Relaxed structures from a DFT study of Si on Mo's site at the 1/2⟨111⟩ 71° mixed dislocation in Mo (Im-3m)

They can include metastable forms and reference structures, such as a clean host or a free molecule. Learned potentials proposed many of the starting structures, and made any amorphous part.

The defect in the dipole's cell (Mo608Si), relaxed in PBEsol with the first 417 atoms held:
609
Lattice="37.2058 0 -0.4518 1.2365 31.0146 0.4354 0 0 8.1315" pbc="T T T"
Mo 25.064 1.937 -0.149
Mo 32.927 1.933 -0.083
Mo 28.993 4.07 -0.117
Mo 36.82 4.25 -0.085
Mo 21.181 4.267 -0.144
Mo 25.13 6.333 -0.12
Mo 32.86 6.316 -0.112
Mo 17.371 6.608 -0.111
Mo 28.992 8.49 -0.117
Mo 36.648 8.634 -0.127
Mo 21.357 8.67 -0.1
Mo 32.789 10.741 -0.128
Mo 25.204 10.775 -0.101
Mo 21.506 13.174 -0.055
Mo 13.905 9.036 0.001
Mo 17.725 11.089 -0.047
Mo 14.124 13.567 0.037
Mo 17.855 15.637 0.018
Mo 10.41 11.468 0.111
Mo 10.399 15.875 0.106
Mo 6.924 9.01 0.228
Mo 6.688 13.537 0.182
Mo 22.271 30.952 0.219
Mo 3.434 6.584 0.337
Mo 3.089 11.046 0.273
Mo 3.693 2.279 0.429
Mo 7.634 4.643 0.438
Mo 38.205 30.953 0.424
Mo 7.77 0.3 0.521
Mo 15.705 0.194 0.643
Mo 11.747 2.535 0.604
Mo 19.779 2.158 0.719
Mo 15.888 4.507 0.737
Mo 11.963 6.821 0.708
Mo 27.685 1.873 0.775
Mo 35.569 2.031 0.842
Mo 31.592 4.093 0.797
Mo 23.794 4.17 0.767
Mo 27.705 6.286 0.785
Mo 35.445 6.386 0.794
Mo 19.969 6.503 0.786
Mo 31.546 8.502 0.784
Mo 23.896 8.584 0.795
Mo 16.336 8.886 0.841
Mo 27.727 10.72 0.792
Mo 35.31 10.815 0.764
Mo 20.198 10.967 0.831
Mo 23.987 13.062 0.827
Mo 16.582 13.432 0.902
Mo 20.321 15.509 0.894
Mo 5.072 28.987 0.946
Mo 9.275 9.206 1.041
Mo 12.848 11.391 0.952
Mo 9.16 13.642 1.036
Mo 12.898 15.846 0.98
Mo 16.654 17.957 0.961
Mo 9.136 18.08 1.014
Mo 20.443 20.052 0.958
Mo 5.331 20.204 1.024
Mo 12.914 20.298 0.997
Mo 16.745 22.435 0.993
Mo 9.094 22.517 1.004
Mo 20.672 24.516 1.003
Mo 5.196 24.632 0.994
Mo 12.935 24.733 1.003
Mo 16.847 26.849 1.021
Mo 9.049 26.926 0.991
Mo 12.955 29.146 1.013
Mo 5.542 11.198 1.137
Mo 5.418 15.718 1.07
Mo 20.862 28.861 1.069
Mo 24.936 30.825 1.146
Mo 6.079 6.699 1.244
Mo 1.978 8.735 1.219
Mo 1.771 13.242 1.159
Mo 2.253 4.361 1.279
Mo 2.436 0.066 1.365
Mo 6.379 2.417 1.367
Mo 10.411 0.344 1.469
Mo 10.405 4.759 1.465
Mo 18.37 0.067 1.57
Mo 22.428 2.039 1.639
Mo 14.434 2.425 1.569
Mo 30.302 1.872 1.702
Mo 26.396 4.1 1.68
Mo 34.199 4.157 1.712
Mo 18.549 4.379 1.656
Mo 30.28 6.28 1.691
Mo 22.553 6.41 1.687
Mo 14.726 6.717 1.691
Mo 26.442 8.519 1.693
Mo 34.1 8.553 1.686
Mo 18.83 8.77 1.719
Mo 30.258 10.707 1.687
Mo 22.694 10.862 1.719
Mo 15.277 11.234 1.798
Mo 19.039 13.299 1.776
Mo 19.135 17.845 1.843
Mo 11.562 9.219 1.891
Mo 11.65 13.653 1.893
Mo 7.902 15.827 1.942
Mo 15.384 15.757 1.855
Mo 11.649 18.09 1.903
Mo 15.437 20.244 1.889
Mo 7.852 20.278 1.916
Mo 19.283 22.349 1.888
Mo 11.648 22.529 1.905
Mo 7.78 24.703 1.9
Mo 15.511 24.686 1.909
Mo 19.46 26.752 1.932
Mo 11.648 26.949 1.905
Mo 7.714 29.086 1.871
Mo 15.577 29.082 1.937
Mo 7.973 11.368 1.982
Mo 4.231 13.387 2.03
Mo 0.83 6.478 2.149
Mo 4.482 8.855 2.097
Mo 0.609 10.919 2.105
Mo 1.02 2.149 2.216
Mo 4.919 4.491 2.198
Mo 8.834 6.815 2.218
Mo 5.109 0.192 2.293
Mo 9.07 2.532 2.331
Mo 13.05 0.301 2.416
Mo 17.114 2.289 2.507
Mo 13.177 4.653 2.495
Mo 25.064 1.937 2.562
Mo 32.927 1.933 2.628
Mo 28.993 4.07 2.593
Mo 36.82 4.25 2.625
Mo 21.181 4.267 2.567
Mo 25.13 6.333 2.59
Mo 32.86 6.316 2.599
Mo 17.371 6.608 2.6
Mo 28.992 8.49 2.594
Mo 36.648 8.634 2.584
Mo 21.357 8.67 2.61
Mo 32.789 10.741 2.583
Mo 25.204 10.775 2.61
Mo 13.905 9.036 2.712
Mo 17.725 11.089 2.663
Mo 21.506 13.174 2.656
Mo 14.124 13.567 2.748
Mo 17.855 15.637 2.729
Mo 2.414 28.87 2.735
Mo 10.41 11.467 2.822
Mo 10.399 15.875 2.816
Mo 6.629 18.014 2.839
Mo 14.158 18.044 2.789
Mo 17.947 20.157 2.78
Mo 10.383 20.311 2.812
Mo 6.541 22.465 2.813
Mo 14.199 22.5 2.805
Mo 18.088 24.609 2.811
Mo 10.36 24.739 2.807
Mo 6.441 26.862 2.786
Mo 14.244 26.919 2.819
Mo 10.339 29.147 2.796
Mo 6.924 9.01 2.939
Mo 6.688 13.537 2.893
Mo 18.212 28.98 2.86
Mo 22.271 30.952 2.93
Mo 3.434 6.584 3.047
Mo 3.089 11.046 2.983
Mo 3.693 2.279 3.139
Mo 7.634 4.643 3.148
Mo 38.205 30.953 3.135
Mo 7.77 0.3 3.232
Mo 11.747 2.535 3.315
Mo 15.705 0.194 3.353
Mo 19.779 2.158 3.43
Mo 15.888 4.507 3.448
Mo 11.963 6.821 3.419
Mo 27.685 1.873 3.485
Mo 31.592 4.093 3.508
Mo 23.794 4.17 3.477
Mo 27.705 6.286 3.495
Mo 35.445 6.386 3.505
Mo 19.969 6.503 3.497
Mo 31.546 8.502 3.495
Mo 23.896 8.584 3.505
Mo 27.727 10.72 3.502
Mo 35.31 10.815 3.475
Mo 20.198 10.967 3.542
Mo 23.987 13.062 3.537
Mo 35.569 2.031 3.553
Mo 16.336 8.886 3.552
Mo 16.582 13.432 3.612
Mo 20.321 15.509 3.605
Mo 12.848 11.391 3.662
Mo 9.16 13.642 3.746
Mo 12.898 15.846 3.691
Mo 16.654 17.957 3.672
Mo 9.136 18.08 3.725
Mo 20.443 20.052 3.668
Mo 5.331 20.204 3.735
Mo 12.914 20.298 3.707
Mo 16.745 22.435 3.704
Mo 9.094 22.517 3.714
Mo 20.672 24.516 3.713
Mo 5.196 24.632 3.704
Mo 12.935 24.733 3.714
Mo 16.847 26.849 3.732
Mo 9.049 26.926 3.701
Mo 5.072 28.987 3.657
Mo 12.955 29.146 3.724
Mo 9.274 9.205 3.752
Mo 5.542 11.198 3.848
Mo 5.418 15.718 3.78
Mo 20.862 28.861 3.78
Mo 1.978 8.735 3.929
Mo 1.771 13.242 3.869
Mo 24.936 30.825 3.857
Mo 2.253 4.361 3.99
Mo 6.079 6.699 3.954
Mo 2.436 0.066 4.075
Mo 6.379 2.417 4.078
Mo 10.411 0.344 4.179
Mo 10.405 4.759 4.176
Mo 18.37 0.067 4.28
Mo 22.428 2.039 4.349
Mo 14.434 2.425 4.279
Mo 30.302 1.872 4.413
Mo 26.396 4.1 4.39
Mo 34.199 4.157 4.423
Mo 18.549 4.379 4.367
Mo 30.28 6.28 4.402
Mo 22.553 6.41 4.398
Mo 14.726 6.717 4.402
Mo 26.442 8.519 4.404
Mo 34.1 8.553 4.396
Mo 18.83 8.77 4.429
Mo 30.258 10.707 4.397
Mo 22.694 10.862 4.429
Mo 15.277 11.234 4.509
Mo 19.039 13.299 4.487
Mo 11.562 9.219 4.602
Mo 11.65 13.653 4.603
Mo 15.384 15.757 4.565
Mo 19.135 17.845 4.553
Mo 11.649 18.09 4.613
Mo 15.437 20.244 4.6
Mo 7.852 20.278 4.627
Mo 19.283 22.349 4.599
Mo 11.648 22.529 4.616
Mo 7.78 24.703 4.61
Mo 15.511 24.686 4.619
Mo 19.46 26.752 4.642
Mo 11.648 26.949 4.616
Mo 7.714 29.086 4.581
Mo 15.577 29.082 4.647
Mo 7.973 11.368 4.693
Mo 4.231 13.387 4.741
Mo 7.902 15.827 4.653
Mo 4.482 8.855 4.808
Mo 0.609 10.919 4.816
Mo 1.02 2.149 4.926
Mo 4.919 4.491 4.909
Mo 0.83 6.478 4.86
Mo 8.834 6.815 4.928
Mo 5.109 0.192 5.004
Mo 9.07 2.532 5.041
Mo 13.05 0.301 5.126
Mo 17.114 2.289 5.218
Mo 13.177 4.653 5.205
Mo 25.064 1.937 5.272
Mo 32.927 1.933 5.338
Mo 28.993 4.07 5.304
Mo 36.82 4.25 5.336
Mo 21.181 4.267 5.277
Mo 25.13 6.333 5.301
Mo 32.86 6.316 5.309
Mo 17.371 6.608 5.31
Mo 28.992 8.49 5.304
Mo 36.648 8.634 5.294
Mo 21.357 8.67 5.321
Mo 32.788 10.741 5.293
Mo 25.204 10.775 5.32
Mo 13.905 9.036 5.422
Mo 17.725 11.089 5.374
Mo 21.506 13.174 5.366
Mo 17.855 15.637 5.439
Mo 2.414 28.87 5.445
Mo 10.41 11.467 5.532
Mo 14.124 13.567 5.459
Mo 10.399 15.875 5.527
Mo 14.158 18.044 5.5
Mo 17.947 20.157 5.49
Mo 10.383 20.311 5.522
Mo 6.541 22.465 5.524
Mo 14.199 22.5 5.516
Mo 18.088 24.609 5.522
Mo 10.36 24.739 5.518
Mo 6.441 26.862 5.497
Mo 14.244 26.919 5.529
Mo 10.339 29.147 5.507
Mo 6.924 9.01 5.649
Mo 6.688 13.537 5.603
Mo 6.629 18.014 5.55
Mo 18.212 28.98 5.57
Mo 22.271 30.952 5.64
Mo 3.089 11.046 5.694
Mo 3.693 2.279 5.85
Mo 3.434 6.584 5.758
Mo 38.205 30.953 5.845
Mo 7.77 0.3 5.942
Mo 7.634 4.642 5.859
Mo 11.747 2.535 6.025
Mo 15.705 0.194 6.064
Mo 19.779 2.158 6.14
Mo 11.963 6.821 6.129
Mo 27.685 1.873 6.196
Mo 31.592 4.093 6.218
Mo 23.794 4.17 6.188
Mo 15.888 4.507 6.158
Mo 27.705 6.286 6.206
Mo 35.445 6.386 6.215
Mo 19.969 6.503 6.207
Mo 31.546 8.502 6.205
Mo 23.896 8.584 6.216
Mo 27.727 10.72 6.213
Mo 35.31 10.815 6.185
Mo 23.987 13.062 6.248
Mo 35.569 2.031 6.263
Mo 16.336 8.886 6.262
Mo 20.198 10.967 6.252
Mo 16.582 13.432 6.323
Mo 20.321 15.509 6.315
Mo 12.848 11.39 6.373
Mo 12.898 15.846 6.401
Mo 16.654 17.957 6.382
Mo 9.136 18.08 6.435
Mo 20.443 20.052 6.379
Mo 5.331 20.204 6.445
Mo 12.914 20.298 6.418
Mo 16.745 22.435 6.415
Mo 9.094 22.517 6.425
Mo 20.672 24.516 6.424
Mo 5.196 24.632 6.415
Mo 12.935 24.733 6.424
Mo 16.847 26.849 6.442
Mo 9.049 26.926 6.412
Mo 5.072 28.987 6.367
Mo 12.955 29.146 6.434
Mo 9.274 9.206 6.463
Mo 9.16 13.642 6.457
Mo 5.418 15.718 6.491
Mo 20.862 28.861 6.49
Mo 1.978 8.735 6.64
Mo 5.542 11.198 6.558
Mo 1.771 13.242 6.58
Mo 24.936 30.826 6.567
Mo 2.253 4.361 6.7
Mo 6.079 6.699 6.665
Mo 2.436 0.066 6.786
Mo 6.379 2.417 6.789
Mo 10.411 0.344 6.89
Mo 10.405 4.758 6.887
Mo 18.37 0.067 6.991
Mo 14.434 2.425 6.99
Mo 30.302 1.872 7.124
Mo 22.428 2.039 7.06
Mo 26.396 4.1 7.101
Mo 34.199 4.157 7.134
Mo 18.549 4.379 7.078
Mo 30.28 6.28 7.113
Mo 22.553 6.41 7.109
Mo 14.726 6.717 7.113
Mo 26.442 8.519 7.115
Mo 34.1 8.553 7.107
Mo 18.83 8.77 7.14
Mo 30.258 10.707 7.108
Mo 22.694 10.862 7.14
Mo 15.277 11.234 7.22
Mo 19.039 13.299 7.198
Mo 11.562 9.219 7.313
Mo 11.65 13.653 7.314
Mo 15.384 15.757 7.276
Mo 19.135 17.845 7.264
Mo 11.649 18.09 7.324
Mo 15.437 20.244 7.311
Mo 7.852 20.278 7.338
Mo 19.283 22.349 7.31
Mo 11.648 22.529 7.327
Mo 7.78 24.703 7.321
Mo 15.511 24.686 7.33
Mo 11.648 26.949 7.327
Mo 7.714 29.086 7.292
Mo 7.973 11.368 7.404
Mo 7.902 15.827 7.364
Mo 19.46 26.752 7.353
Mo 15.577 29.082 7.358
Mo 4.482 8.855 7.519
Mo 0.609 10.919 7.527
Mo 4.231 13.387 7.452
Mo 1.02 2.149 7.637
Mo 4.919 4.491 7.62
Mo 0.83 6.478 7.571
Mo 8.834 6.815 7.639
Mo 5.109 0.192 7.715
Mo 13.05 0.301 7.837
Mo 9.07 2.532 7.752
Mo 17.114 2.289 7.929
Mo 13.177 4.653 7.916
Mo 14.158 18.044 8.211
Mo 17.947 20.157 8.201
Mo 10.383 20.311 8.233
Mo 6.541 22.465 8.235
Mo 14.199 22.5 8.227
Mo 18.088 24.609 8.233
Mo 10.36 24.739 8.229
Mo 6.441 26.862 8.208
Mo 14.244 26.919 8.24
Mo 2.414 28.87 8.156
Mo 10.339 29.147 8.218
Mo 6.629 18.014 8.261
Mo 18.212 28.98 8.281
Mo 36.504 13.106 -0.168
Mo 32.739 15.19 -0.151
Mo 28.99 12.932 -0.113
Mo 25.26 15.27 -0.064
Mo 28.995 17.376 -0.099
Mo 21.607 17.724 0.013
Mo 25.382 19.805 -0.007
Mo 21.815 22.249 0.07
Mo 25.904 24.304 0.087
Mo 22.09 26.641 0.131
Mo 2.95 15.581 0.201
Mo 26.202 28.6 0.215
Mo 30.209 26.253 0.312
Mo 30.231 30.673 0.316
Mo 34.246 28.583 0.414
Mo 34.536 24.312 0.541
Mo 35.222 15.3 0.722
Mo 35.11 19.81 0.665
Mo 31.503 12.939 0.775
Mo 27.745 15.184 0.812
Mo 31.483 17.37 0.759
Mo 27.811 19.655 0.837
Si 31.422 21.75 0.791
Mo 24.069 17.597 0.889
Mo 24.326 22.139 0.948
Mo 1.452 22.285 1.027
Mo 24.745 26.518 1.047
Mo 1.173 26.655 0.962
Mo 1.666 17.776 1.086
Mo 28.604 24.221 1.062
Mo 28.889 28.484 1.177
Mo 32.971 26.337 1.336
Mo 32.869 30.712 1.264
Mo 36.94 28.733 1.358
Mo 37.555 19.973 1.524
Mo 37.197 24.431 1.457
Mo 37.693 15.434 1.591
Mo 33.957 17.472 1.616
Mo 33.723 21.991 1.583
Mo 26.481 12.977 1.71
Mo 34.011 13.004 1.661
Mo 30.24 15.146 1.686
Mo 30.244 19.554 1.677
Mo 22.789 15.386 1.772
Mo 26.528 17.47 1.755
Mo 22.926 19.936 1.837
Mo 26.785 22.003 1.793
Mo 3.995 22.385 1.917
Mo 23.268 24.41 1.897
Mo 3.818 26.768 1.875
Mo 4.139 17.909 1.96
Mo 27.444 26.38 1.999
Mo 23.524 28.733 1.99
Mo 27.591 30.719 2.082
Mo 31.73 24.119 2.229
Mo 31.564 28.475 2.158
Mo 35.526 30.819 2.202
Mo 35.7 26.514 2.298
Mo 36.161 22.158 2.415
Mo 36.503 13.11 2.541
Mo 36.413 17.627 2.475
Mo 32.672 19.65 2.515
Mo 28.99 12.932 2.597
Mo 32.738 15.191 2.561
Mo 25.26 15.271 2.646
Mo 28.999 17.376 2.61
Mo 29.166 21.837 2.57
Mo 21.607 17.723 2.723
Mo 25.383 19.803 2.704
Mo 2.828 20.101 2.849
Mo 21.818 22.249 2.78
Mo 25.902 24.307 2.802
Mo 2.6 24.541 2.805
Mo 22.09 26.64 2.842
Mo 2.952 15.58 2.912
Mo 26.204 28.599 2.928
Mo 30.217 26.252 3.015
Mo 30.23 30.673 3.026
Mo 34.247 28.584 3.125
Mo 34.531 24.301 3.25
Mo 35.223 15.297 3.434
Mo 35.107 19.809 3.373
Mo 31.503 12.94 3.487
Mo 27.742 15.178 3.523
Mo 31.482 17.369 3.471
Mo 27.815 19.654 3.549
Mo 31.415 21.777 3.477
Mo 24.069 17.596 3.599
Mo 24.321 22.137 3.658
Mo 1.46 22.285 3.741
Mo 1.174 26.654 3.673
Mo 1.666 17.776 3.797
Mo 28.655 24.2 3.767
Mo 24.745 26.518 3.758
Mo 28.892 28.483 3.89
Mo 32.97 26.345 4.039
Mo 32.868 30.713 3.974
Mo 36.94 28.733 4.067
Mo 37.552 19.973 4.233
Mo 37.193 24.432 4.168
Mo 37.695 15.435 4.3
Mo 33.951 17.482 4.32
Mo 33.736 21.986 4.304
Mo 26.483 12.98 4.422
Mo 34.011 13.001 4.37
Mo 30.239 15.15 4.394
Mo 30.243 19.553 4.394
Mo 22.789 15.386 4.482
Mo 26.53 17.468 4.465
Mo 22.924 19.934 4.547
Mo 26.782 22.002 4.493
Mo 3.989 22.385 4.627
Mo 23.268 24.412 4.608
Mo 3.818 26.768 4.585
Mo 4.139 17.908 4.671
Mo 27.455 26.37 4.707
Mo 23.524 28.733 4.701
Mo 27.591 30.72 4.792
Mo 31.563 28.479 4.87
Mo 35.527 30.82 4.914
Mo 31.762 24.193 4.958
Mo 35.698 26.512 5.008
Mo 36.149 22.157 5.132
Mo 36.409 17.627 5.187
Mo 32.681 19.632 5.239
Mo 28.99 12.93 5.309
Mo 36.503 13.109 5.253
Mo 32.741 15.193 5.274
Mo 29 17.384 5.328
Mo 29.12 21.811 5.308
Mo 25.258 15.269 5.358
Mo 21.608 17.724 5.434
Mo 25.384 19.802 5.414
Mo 21.819 22.248 5.492
Mo 25.906 24.306 5.51
Mo 2.6 24.543 5.517
Mo 2.951 15.58 5.623
Mo 2.829 20.1 5.562
Mo 22.09 26.64 5.552
Mo 26.204 28.598 5.636
Mo 30.223 26.252 5.736
Mo 30.231 30.672 5.738
Mo 34.25 28.588 5.835
Mo 34.533 24.309 5.968
Mo 35.225 15.294 6.141
Mo 35.106 19.807 6.084
Mo 31.503 12.94 6.196
Mo 27.745 15.183 6.231
Mo 31.481 17.373 6.179
Mo 31.391 21.798 6.206
Mo 24.068 17.597 6.309
Mo 27.814 19.655 6.268
Mo 24.321 22.14 6.367
Mo 1.453 22.285 6.45
Mo 1.173 26.655 6.383
Mo 1.666 17.775 6.506
Mo 28.666 24.194 6.476
Mo 24.746 26.516 6.468
Mo 28.889 28.484 6.598
Mo 32.87 30.713 6.685
Mo 32.977 26.35 6.759
Mo 36.939 28.733 6.778
Mo 37.554 19.971 6.944
Mo 37.192 24.432 6.878
Mo 37.692 15.435 7.012
Mo 33.955 17.475 7.038
Mo 33.7 21.984 7.02
Mo 26.482 12.979 7.133
Mo 34.012 13.002 7.082
Mo 30.24 15.148 7.106
Mo 30.253 19.571 7.113
Mo 22.788 15.386 7.193
Mo 26.525 17.468 7.176
Mo 26.773 22 7.211
Mo 22.926 19.935 7.258
Mo 3.991 22.386 7.339
Mo 23.266 24.411 7.319
Mo 3.818 26.769 7.296
Mo 4.139 17.908 7.382
Mo 27.45 26.377 7.411
Mo 23.524 28.733 7.411
Mo 27.591 30.718 7.503
Mo 31.563 28.471 7.582
Mo 35.528 30.821 7.625
Mo 31.707 24.125 7.706
Mo 35.702 26.515 7.721
Mo 36.151 22.16 7.836
Mo 36.413 17.626 7.897
Mo 32.682 19.637 7.952
Mo 29.156 21.854 8.038
Mo 2.6 24.541 8.226
Mo 2.827 20.102 8.27
